Relaxed crystal structures

ReGaSi (P4/nmm), relaxed in r2SCAN+rVV10:
{"group": "P4/nmm", "origin": 2, "cell": {"a": 3.182, "c": 8.006}, "sites": [["Re", "2c", 0.25, 0.25, 0.2304], ["Ga", "2c", 0.25, 0.25, 0.5855], ["Si", "2c", 0.25, 0.25, 0.915]]}

OsBeSi (P4/nmm), relaxed in r2SCAN:
{"group": "P4/nmm", "origin": 2, "cell": {"a": 3.024, "c": 7.632}, "sites": [["Os", "2c", 0.25, 0.25, 0.2458], ["Be", "2c", 0.25, 0.25, 0.5662], ["Si", "2c", 0.25, 0.25, 0.9037]]}

ReAlSi (Imm2), relaxed in r2SCAN+rVV10:
{"group": "Imm2", "cell": {"a": 9.491, "b": 3.181, "c": 7.981}, "sites": [["Re", "2a", 0, 0, 0.012], ["Al", "2a", 0, 0, 0.6503], ["Si", "2a", 0, 0, 0.3276], ["Re", "4c", 0.3323, 0, 0.9843], ["Al", "4c", 0.3389, 0, 0.327], ["Si", "4c", 0.3283, 0, 0.6548]]}

ReAlSi (Ibam), relaxed in r2SCAN:
{"group": "Ibam", "cell": {"a": 9.001, "b": 7.986, "c": 4.492}, "sites": [["Re", "8j", 0.1252, 0.2368, 0], ["Al", "8j", 0.1205, 0.5872, 0], ["Si", "8j", 0.1301, 0.9132, 0]]}

ReAlSi (Ibam), relaxed in r2SCAN+rVV10:
{"group": "Ibam", "cell": {"a": 8.984, "b": 7.976, "c": 4.484}, "sites": [["Re", "8j", 0.1252, 0.2369, 0], ["Al", "8j", 0.1205, 0.5871, 0], ["Si", "8j", 0.1301, 0.9133, 0]]}

ReGaSi (Cmcm), relaxed in r2SCAN+rVV10:
{"group": "Cmcm", "cell": {"a": 4.521, "b": 7.939, "c": 4.503}, "sites": [["Re", "4c", 0, 0.2428, 0.25], ["Ga", "4c", 0, 0.5789, 0.25], ["Si", "4c", 0, 0.908, 0.25]]}

ReAlSi (Pnma), relaxed in r2SCAN:
{"group": "Pnma", "cell": {"a": 6.365, "b": 3.189, "c": 7.951}, "sites": [["Re", "4c", 0.1238, 0.25, 0.2437], ["Al", "4c", 0.1249, 0.25, 0.5831], ["Si", "4c", 0.1275, 0.25, 0.9101]]}

ReAlSi (C2), relaxed in r2SCAN+rVV10:
{"group": "C2", "cell": {"a": 10.056, "b": 7.952, "c": 7.108, "beta": 135.05}, "sites": [["Re", "2a", 0, 0.994, 0], ["Al", "2a", 0, 0.3338, 0], ["Si", "2a", 0, 0.661, 0], ["Re", "4c", 0.9007, 0.512, 0.6005], ["Al", "4c", 0.9007, 0.1653, 0.5971], ["Si", "4c", 0.8979, 0.8388, 0.6007], ["Re", "4c", 0.8, 0.9941, 0.2003], ["Al", "4c", 0.8036, 0.3338, 0.2011], ["Si", "4c", 0.7946, 0.6608, 0.1962]]}
